Relaxed structures: amorphous Si59N25H16 at 2.250 g/cm³

A learned potential made each cell by melting and quenching, and DFT then relaxed it at 0 K.

A cell of the glass, at a fixed density (H18N28Si66), relaxed in r2SCAN+rVV10:
112
Lattice="11.8662 0 0 0 11.8662 0 0 0 11.8662" pbc="T T T"
N 5.331 9.837 0.014
Si 11.306 3.576 0.234
Si 10.266 9.117 0.16
N 7.356 7.711 0.572
Si 3.228 4.148 1.056
Si 0.582 1.723 1.226
Si 10.028 5.215 1.452
Si 3.801 0.309 1.592
H 5.234 0.722 1.635
Si 8.852 1.715 1.6
Si 8.08 3.862 1.558
H 7.763 0.702 1.679
Si 1.917 6.036 1.701
H 4.44 8.135 1.725
Si 4.924 9.54 1.679
Si 7.468 8.227 2.218
N 3.694 10.58 2.343
Si 2.534 2.25 2.419
Si 9.626 9.015 2.398
H 6.956 4.284 2.455
N 6.416 9.574 2.575
Si 10.668 0.849 2.672
H 1.033 10.626 2.861
Si 11.802 5.808 3.138
H 7.178 6.047 3.063
N 6.972 7.01 3.319
H 3.498 8.076 3.56
Si 9.52 10.853 3.837
Si 10.748 7.728 3.933
Si 6.574 10.254 4.147
Si 3.674 10.362 4.099
Si 0.858 11.035 4.287
N 3.624 8.653 4.389
H 4.846 4.133 4.506
N 5.148 11.097 4.541
N 7.914 11.293 4.51
Si 11.764 1.221 4.605
H 9.348 2.862 4.631
H 5.154 0.232 4.686
Si 1.752 2.567 4.717
Si 6.654 7.257 4.979
N 2.44 11.135 4.994
Si 0.602 4.654 5.235
Si 11.159 9.649 5.175
N 6.657 8.95 5.317
N 5.128 6.55 5.493
Si 4.972 4.852 5.804
N 7.883 6.522 5.926
Si 9.515 7.156 5.858
Si 3.958 7.774 5.851
N 2.751 1.874 6.013
Si 9.115 2.652 6.089
H 1.079 8.934 6.082
Si 7.695 0.025 6.185
N 7.615 1.764 6.296
Si 2.443 0.202 6.453
N 6.357 4.282 6.64
Si 10.804 1.154 6.714
Si 10.568 5.152 6.693
N 2.622 7.029 6.674
N 9.076 4.203 6.847
N 3.629 4.389 6.82
Si 2.194 5.382 6.932
Si 6.132 9.484 6.897
N 4.487 8.973 6.982
Si 7.711 5.248 7.062
N 6.315 11.225 7.056
Si 10.22 9.033 7.201
Si 3.512 2.713 7.337
Si 6.554 2.702 7.285
Si 1.608 8.314 7.329
Si 9.474 11.238 7.419
N 5.063 1.909 7.523
N 3.557 11.444 7.623
H 5.238 6.561 7.94
Si 5.106 0.227 7.99
Si 0.725 0.572 8.03
Si 3.348 9.756 8.038
N 6.887 8.675 8.203
H 7.253 2.918 8.573
N 7.593 5.946 8.678
Si 11.646 7.864 8.747
Si 6.294 7.126 8.773
Si 10.923 5.585 8.967
H 3.291 7.204 9.02
Si 1.939 2.285 9.143
Si 1.163 4.557 9.065
H 9.114 8.689 9.536
Si 7.808 9.424 9.496
Si 8.539 11.63 9.495
N 5.345 0.074 9.714
N 3.712 9.64 9.744
Si 8.617 5.437 10.017
Si 0.5 11.145 10.054
H 4.485 4.879 10.172
Si 3.845 7.925 10.193
N 5.522 7.482 10.31
Si 6.732 0.995 10.425
Si 0.396 8.856 10.812
Si 4.427 10.877 10.766
H 4.491 2.637 10.854
Si 10.244 11.443 11.026
Si 7.466 3.451 11.104
Si 1.887 0.809 11.182
Si 6.469 8.618 11.245
Si 9.705 1.953 11.25
Si 5.026 3.986 11.251
Si 1.466 4.738 11.428
Si 2.046 7.341 11.674
N 3.373 0.037 11.765
H 6.721 0.435 11.803
Si 8.952 7.055 11.853

A cell of the glass, at a fixed density (H18N28Si66), relaxed in r2SCAN+rVV10:
112
Lattice="11.8662 0 0 0 11.8662 0 0 0 11.8662" pbc="T T T"
Si 11.509 0.446 0.377
Si 4.947 9.286 0.388
Si 9.285 4.774 0.623
Si 5.55 5.017 0.572
Si 11.631 5.136 0.566
Si 1.095 7.085 0.961
Si 3.082 10.544 1.093
Si 4.26 0.717 1.242
Si 0.187 9.199 1.168
N 10.265 8.975 1.276
Si 2.425 2.164 1.355
H 7.399 11.591 1.746
H 8.817 4.265 1.945
N 5.667 9.584 2.013
N 2.74 3.636 2.325
N 5.4 4.683 2.261
Si 0.761 0.675 2.529
N 1.715 6.51 2.502
Si 1.429 4.766 2.556
H 11.305 7.199 2.716
H 3.744 7.959 2.686
Si 6.771 10.683 2.729
H 6.711 2.112 2.781
Si 10.185 8.131 2.781
Si 1.483 10.221 2.812
Si 5.536 1.265 3.099
Si 4.16 3.979 3.237
Si 4.908 8.626 3.275
N 8.899 7.118 3.371
H 9.604 11.747 3.428
H 10.843 5.374 3.637
Si 5.907 5.719 3.597
N 7.936 9.732 3.562
N 6.112 7.431 3.654
H 2.792 0.561 3.866
N 10.599 9.316 4.019
N 5.999 11.708 3.95
H 8.758 4.421 4.058
H 7.133 5.162 4.131
Si 7.657 8.096 4.095
N 4.544 2.399 4.187
Si 9.511 5.671 4.189
Si 9.368 10.505 4.203
N 1.407 4.91 4.298
Si 1.56 6.643 4.25
N 1.577 9.481 4.417
N 4.527 5.132 4.459
H 11.201 2.752 4.584
N 4.448 9.577 4.702
Si 0.24 1.595 4.828
H 5.19 2.721 4.933
Si 3.195 1.401 5.018
N 2.94 7.22 5.126
Si 0.027 8.965 5.092
N 0.238 7.252 5.211
N 1.772 2.351 5.393
Si 2.975 8.942 5.38
Si 5.221 11.029 5.358
Si 1.502 4.074 5.772
Si 3.836 5.909 5.81
N 7.845 8.293 5.805
N 9.638 6.099 5.868
N 9.203 10.836 5.887
N 4.05 0.327 6.078
H 7.115 5.874 6.191
N 11.557 0.772 6.286
Si 11.27 6.251 6.376
N 0.07 4.634 6.629
N 2.898 4.678 6.58
Si 8.213 6.786 6.608
Si 7.907 9.849 6.569
N 11.68 9.764 6.613
N 6.373 10.681 6.617
H 4.836 6.451 6.752
Si 10.658 11.201 6.782
N 2.733 9.345 7.037
Si 7.237 3.135 7.357
H 11.286 6.935 7.694
Si 1.168 9.798 7.714
Si 4.04 0.285 7.921
Si 0.067 1.614 7.883
Si 11.105 3.85 7.982
H 8.291 9.619 7.982
H 1.179 11.253 8.092
Si 3.298 4.042 8.152
Si 6.265 11.487 8.242
Si 7.901 1.228 8.622
Si 3.629 9.863 8.581
Si 2.424 1.899 8.729
Si 8.862 4.242 8.676
Si 5.525 3.912 8.825
Si 10.097 0.322 8.905
Si 8.257 6.604 8.903
Si 6.141 6.01 9.693
Si 1.733 9.133 9.84
Si 2.261 4.994 9.973
Si 5.855 9.813 10.001
Si 0.114 4.321 10.152
Si 7.721 8.182 10.592
H 10.706 8.695 10.613
Si 11.178 2.244 10.819
Si 9.012 3.139 10.837
Si 2.74 2.906 10.94
Si 2.465 7.102 10.923
Si 7.765 1.165 10.996
Si 5.073 3.131 10.999
Si 5.468 0.837 11.103
Si 9.583 11.506 11.138
Si 4.719 7.022 11.428
Si 9.621 9.197 11.524
Si 1.199 10.675 11.537
Si 7.464 6.09 11.748

A cell of the glass, at a fixed density (H18N28Si66), relaxed in r2SCAN+rVV10:
112
Lattice="11.8662 0 0 0 11.8662 0 0 0 11.8662" pbc="T T T"
N 1.95 10.526 0.106
Si 2.613 0.294 0.2
H 10.825 7.358 0.319
Si 10.417 10.759 0.341
Si 6.732 10.795 0.36
N 5.491 3.012 0.615
Si 3.981 3.93 0.677
N 6.716 6.68 0.67
Si 5.426 7.873 0.667
H 0.074 3.16 0.751
Si 8.186 0.565 1.246
Si 0.643 10.319 1.278
H 4.353 5.151 1.423
H 7.307 6.633 1.502
Si 1.655 6.159 1.676
N 2.402 0.968 1.857
H 9.932 3.966 1.858
Si 11.263 3.331 2.08
Si 3.5 7.616 2.084
Si 6.088 2.781 2.249
Si 6.099 9.49 2.219
Si 1.295 8.358 2.263
N 7.404 1.645 2.359
Si 3.085 2.512 2.401
Si 9.757 11.288 2.593
H 6.548 4.1 2.727
Si 1.271 0.065 2.918
N 4.668 2.253 3.108
Si 11.076 1.28 3.246
Si 0.972 4.648 3.306
N 2.151 3.364 3.671
Si 7.073 7.889 3.736
Si 4.765 8.449 3.918
H 6.237 11.761 3.862
Si 7.393 0.835 3.962
Si 10.303 9.602 4.275
Si 0.617 8.588 4.43
H 10.874 3.937 4.608
H 7.645 4.675 4.685
Si 5.044 2.052 4.799
N 6.75 2.194 4.896
Si 1.855 10.602 4.976
H 2.491 1.446 5.25
Si 10.558 2.597 5.199
H 4.619 0.73 5.303
Si 2.548 2.927 5.316
Si 0.722 6.3 5.295
Si 8.278 9.096 5.424
H 9.356 5.896 5.515
Si 7.549 3.535 5.616
N 4.196 3.282 5.667
Si 8.395 11.48 5.786
H 4.94 5.798 5.917
Si 3.695 9.339 5.879
N 9.12 3.034 6.191
Si 10.517 10.738 6.311
Si 10.476 6.317 6.399
Si 4.9 4.512 6.64
N 1.931 6.173 6.636
N 1.586 3.395 6.685
Si 0.751 11.752 6.745
Si 0.254 2.206 6.922
N 6.529 4.008 6.978
Si 2.251 7.809 7.337
Si 9.919 8.485 7.322
H 6.181 7.112 7.488
Si 5.312 10.169 7.549
Si 2.157 4.752 7.649
Si 9.805 3.556 7.691
N 10.593 5.138 7.712
Si 7.147 11.762 7.728
N 3.896 4.659 8.091
N 6.488 1.425 8.212
N 11.047 2.475 8.28
Si 6.943 3.076 8.345
Si 6.449 8.281 8.389
H 3.882 1.711 8.48
Si 0.134 8.435 8.5
H 10.082 11.161 8.733
N 8.504 3.564 8.834
Si 1.427 11.249 8.909
N 1.297 4.842 9.144
Si 11.513 5.388 9.178
Si 5.109 1.485 9.271
Si 3.74 10.532 9.256
Si 8.592 7.902 9.358
H 2.313 2.208 9.51
N 0.6 9.811 9.51
Si 8.795 11.427 9.462
N 11.654 7.076 9.648
Si 2.988 7.665 9.618
N 5.727 3.219 9.698
Si 4.633 4.625 9.673
Si 11.159 2.544 10.056
N 8.508 6.291 10.111
Si 8.981 4.603 10.156
N 5.687 5.868 10.165
Si 5.156 7.59 10.189
Si 1.38 1.364 10.305
N 10.681 4.292 10.29
Si 2.186 5.523 10.503
Si 1.598 9.23 10.842
N 3.441 4.385 10.924
H 7.267 1.718 11.049
Si 8.578 9.678 10.993
Si 4.772 11.758 11.02
Si 7.128 5.857 11.125
Si 9.675 0.959 11.207
Si 6.641 3.025 11.251
N 7.788 4.267 11.372
Si 0.194 7.362 11.363
N 1.197 5.979 11.831

A cell of the glass, at a fixed density (H18N28Si67), relaxed in r2SCAN+rVV10:
113
Lattice="11.9151 0 0 0 11.9151 0 0 0 11.9151" pbc="T T T"
N 10.234 1.208 0.103
N 7.069 8.758 0.117
H 0.336 5.431 0.24
N 9.428 10.383 0.398
N 4.898 3.115 0.623
Si 11.173 2.492 0.762
N 5.236 0.423 1.049
N 2.521 1.339 1.022
Si 10.368 11.686 1.04
H 10.382 3.709 1.052
H 0.545 10.534 1.158
H 7.689 1.347 1.253
N 4.743 9.435 1.305
Si 8.103 9.592 1.257
N 0.175 11.466 1.312
Si 6.098 4.241 1.387
Si 4.203 1.734 1.483
H 3.749 9.338 1.493
Si 5.214 6.414 1.559
Si 1.214 0.74 2.048
H 6.504 7.027 2.024
H 11.456 8.946 1.993
N 7.115 10.746 2.033
Si 5.409 10.865 1.957
N 0.106 2.068 2.188
N 8.932 8.509 2.313
Si 7.847 0.387 2.375
N 9.548 0.094 2.535
H 8.329 7.856 2.808
Si 10.468 8.762 3.079
N 4.081 1.896 3.185
H 2.957 8.072 3.405
H 9.928 2.912 3.488
Si 3.912 6.927 3.528
N 4.667 11.115 3.467
N 1.902 0.217 3.555
Si 11.351 2.54 3.709
Si 6.656 3.547 3.729
Si 3.569 0.441 3.976
Si 10.077 11.792 4.137
Si 4.404 3.255 4.239
N 10.613 10.107 4.243
Si 0.525 4.712 4.379
Si 7.281 1.038 4.529
Si 2.914 5.065 4.549
Si 11.025 6.9 4.487
N 11.369 0.971 4.552
H 8.165 9.056 4.622
Si 5.651 11.085 4.925
Si 0.941 0.276 5.013
N 8.831 0.466 5.226
Si 6.921 5.299 5.295
Si 5.484 7.265 5.321
Si 6.879 9.16 5.35
H 4.365 2.648 5.608
Si 9.168 5.886 5.621
H 9.648 2.711 5.692
N 11.689 7.932 5.805
Si 11.327 9.657 5.768
H 1.566 1.27 5.928
N 0.826 10.688 5.904
Si 3.931 0.008 6.299
Si 9.963 3.908 6.522
Si 0.309 4.76 6.672
Si 2.929 5.55 6.933
Si 9.208 0.624 6.971
Si 6.469 3.941 7.224
Si 2.048 10.797 7.2
Si 11.774 6.974 7.282
Si 4.477 7.234 7.517
Si 9.766 10.23 7.469
Si 7.467 9.543 7.581
Si 7.183 1.745 7.707
Si 9.315 6.631 7.884
Si 5.48 0.202 7.985
Si 4.294 4.104 8.198
Si 8.506 4.372 8.255
Si 2.979 8.935 8.296
Si 11.037 1.616 8.417
Si 2.832 2.285 8.508
Si 0.716 3.434 8.488
N 6.47 10.693 8.471
N 5.705 6.902 8.839
Si 7.338 7.613 8.822
Si 0.677 11.811 8.918
Si 0.888 8.127 9.029
Si 11.233 9.926 9.31
N 0.328 4.793 9.615
Si 10.675 5.589 9.724
Si 4.224 0.395 9.945
N 4.664 4.592 9.905
Si 7.546 1.489 10.028
Si 7.385 11.045 9.973
H 1.363 0.189 10.227
H 1.055 7.35 10.284
Si 3.785 9.942 10.274
Si 9.748 1.767 10.445
N 3.321 1.968 10.374
Si 9.143 4.038 10.444
Si 5.559 6.008 10.363
H 10.83 6.821 10.552
Si 9.359 9.743 10.682
Si 8.087 7.706 11.032
Si 4.044 3.57 11.087
Si 0.91 4.454 11.205
H 2.626 9.831 11.231
Si 5.992 0.408 11.37
N 0.413 2.774 11.451
Si 7.516 5.305 11.523
Si 2.039 2.295 11.618
N 2.509 4.018 11.61
N 4.944 6.99 11.755
Si 5.326 8.714 11.765

A cell of the glass, at a fixed density (H18N28Si66), relaxed in r2SCAN+rVV10:
112
Lattice="11.8662 0 0 0 11.8662 0 0 0 11.8662" pbc="T T T"
Si 4.731 4.656 0.209
N 3.049 4.1 0.263
H 8.321 11.638 0.354
N 5.007 6.364 0.489
Si 6.842 2.63 0.682
Si 5.714 10.083 0.679
Si 0.682 1.726 0.844
Si 0.385 6.535 0.892
Si 1.929 9.724 1.027
H 4.298 10.401 1.008
Si 10.486 2.646 1.249
Si 11.471 10.071 1.269
N 5.78 3.83 1.36
H 11.56 11.581 1.381
Si 7.308 11.675 1.435
Si 2.07 4.952 1.456
N 6.255 8.719 1.697
N 7.233 1.488 1.94
Si 5.493 7.18 1.944
H 9.85 6.365 2.247
H 10.012 0.226 2.721
N 9.553 2.912 2.679
H 4.085 11.857 2.662
N 6.601 6.117 2.789
N 7.828 10.765 2.819
N 4.027 7.45 2.887
Si 6.001 4.476 2.967
N 9.477 5.829 3.031
Si 0.704 4.022 3.096
Si 2.924 8.828 3.051
Si 7.044 9.271 3.119
Si 3.316 5.855 3.198
Si 8.086 2.208 3.292
Si 10.285 4.35 3.38
Si 11.468 9.893 3.59
Si 8.02 6.449 3.722
Si 3.479 10.998 3.724
Si 9.109 11.503 3.735
N 7.14 3.518 3.907
N 4.525 4.712 3.852
N 8.134 8.165 3.853
H 5.96 9.501 4.168
H 2.807 2.226 4.326
Si 0.957 8.13 4.263
Si 1.251 11.588 4.253
Si 1.313 2.104 4.368
Si 1.381 5.852 4.468
N 10.004 10.238 4.53
N 8.479 1.033 4.556
H 10.203 4.208 4.842
Si 8.863 9.071 5.137
N 7.887 5.721 5.323
Si 4.934 10.587 5.483
Si 7.417 4.07 5.565
Si 4.548 4.809 5.62
H 7.811 10.013 5.607
H 4.87 6.228 5.961
H 4.232 1.826 6.183
Si 8.363 1.43 6.268
N 5.853 3.83 6.34
Si 2.268 4.746 6.311
Si 0.72 3.022 6.418
N 8.698 3.162 6.401
N 9.338 8.007 6.354
Si 0.649 8.827 6.49
Si 1.479 10.979 6.517
Si 8.707 6.43 6.66
N 6.754 1.188 6.877
Si 5.383 2.268 6.999
Si 10.275 3.806 7.035
N 10.092 5.517 7.146
Si 3.528 9.849 7.106
Si 6.056 11.456 7.157
Si 10.492 8.516 7.611
Si 2.311 7.936 7.746
H 6.832 8.546 7.729
H 7.77 6.468 7.813
Si 9.696 0.358 7.928
Si 0.174 0.205 8.137
H 5.06 5.901 8.23
Si 1.527 2.024 8.381
Si 2.113 5.726 8.37
Si 10.825 6.369 8.508
Si 6.977 9.753 8.59
N 4.807 2.135 8.666
N 10.599 3.353 8.698
N 0.45 5.594 8.949
Si 9.286 10.129 8.969
H 7.063 3.27 9.145
Si 3.508 1.052 9.216
Si 3.754 10.546 9.278
Si 4.236 5.628 9.44
Si 9.682 2.127 9.508
Si 11.83 4.094 9.71
H 9.974 6.155 9.722
Si 1.869 9.12 9.66
Si 5.793 2.934 9.822
N 1.41 3.154 9.765
Si 0.48 10.867 10.077
N 5.059 4.381 10.395
Si 5.453 9.366 10.361
N 3.049 1.289 10.943
Si 4.277 7.325 11.038
Si 10.284 10.606 11.114
N 6.053 1.9 11.206
Si 10.691 1.052 11.273
Si 2.185 2.809 11.305
H 5.175 1.419 11.442
Si 8.862 3.292 11.392
Si 2.026 7.834 11.535
Si 1.942 0.004 11.674
Si 10.863 4.587 11.787

A cell of the glass, at a fixed density (H18N28Si66), relaxed in r2SCAN+rVV10:
112
Lattice="11.8662 0 0 0 11.8662 0 0 0 11.8662" pbc="T T T"
H 0.57 10.902 0.02
N 8.028 5.938 0.072
Si 6.13 9.796 0.124
Si 1.563 4.463 0.239
Si 7.445 0.434 0.425
N 7.69 10.552 0.459
N 7.062 3.454 0.607
Si 2.66 0.446 0.674
Si 3.943 5.059 0.782
N 5.925 0.963 1.056
Si 8.723 2.998 1.137
H 8.223 5.977 1.073
Si 11.709 6.048 1.091
Si 2.099 9.498 1.209
N 4.262 3.401 1.308
N 8.64 1.247 1.401
Si 2.603 2.657 1.427
H 10.655 11.41 1.396
Si 5.818 2.652 1.508
N 5.085 10.116 1.451
Si 4.682 11.816 1.708
Si 9.722 0.215 2.341
Si 0.991 7.734 2.322
Si 4.03 9.1 2.481
N 9.022 3.932 2.608
H 6.417 8.928 2.582
Si 4.197 6.574 2.656
Si 10.413 5.096 2.927
N 6.385 2.691 3.162
N 4.723 0.236 3.467
Si 1.463 2.526 3.451
Si 11.334 9.016 3.525
Si 9.117 9.953 3.608
Si 11.329 1.275 3.705
Si 7.577 3.861 3.7
Si 6.378 6.08 3.704
Si 7.155 8.429 3.754
Si 2.291 6.327 4.045
Si 0.629 4.589 4.134
Si 5.96 1.296 4.152
H 7.205 0.498 4.35
H 2.321 1.873 4.49
Si 3.942 10.9 4.498
Si 11.861 11.039 4.516
Si 9.928 6.452 4.952
H 8.541 7.013 4.971
N 7.966 3.433 5.335
H 5.462 1.736 5.48
Si 5.561 9.007 5.476
Si 11.135 8.262 5.743
Si 10.002 10.272 5.734
Si 1.873 11.117 5.816
Si 11.001 2.006 5.917
Si 3.305 5.164 5.917
Si 5.637 6.013 5.935
N 4.957 10.548 5.95
N 9.868 5.232 6.186
Si 11.399 4.32 6.268
Si 8.737 2.224 6.444
N 5.152 7.653 6.431
H 7.885 1.026 6.518
Si 8.313 4.601 6.578
N 1.968 9.757 6.918
H 9.301 10.925 6.89
Si 1.117 1.235 7.003
Si 2.558 3.121 7.127
N 7.004 5.644 7.073
H 7.617 8.755 7.334
Si 0.993 8.366 7.361
H 7.073 0.113 7.456
Si 2.268 6.423 7.622
H 2.713 9.905 7.602
Si 4.781 11.391 7.568
N 8.615 3.364 7.765
Si 4.299 7.525 7.981
H 10.454 6.649 8.099
N 6.422 11.522 8.089
Si 0.972 4.515 8.228
Si 4.141 1.824 8.266
H 9.875 8.76 8.294
H 5.475 2.486 8.418
H 4.148 8.939 8.367
Si 8.429 8.743 8.571
H 9.561 0.818 8.709
Si 6.835 5.997 8.766
N 5.405 6.848 9.14
Si 9.808 6.172 9.344
Si 0.94 1.047 9.42
Si 8.771 4.017 9.353
N 8.158 7.131 9.387
N 8.056 9.954 9.682
Si 6.908 11.249 9.678
N 7.147 4.619 9.768
Si 0.661 8.727 9.82
Si 3.987 10.628 9.829
Si 9.411 0.83 10.201
Si 3.101 0.857 10.244
Si 0.444 3.335 10.249
Si 11.854 10.981 10.524
N 7.701 0.684 10.565
N 5.57 10.673 10.589
Si 5.016 7.168 10.845
N 10.145 11.218 10.82
Si 2.908 8.733 10.914
Si 10.052 2.942 10.986
Si 10.867 7.404 11.102
Si 7.954 7.476 11.212
Si 8.952 10.048 11.184
Si 6.789 4.808 11.453
N 5.206 5.549 11.55
N 6.371 8.14 11.521
N 9.39 8.406 11.532
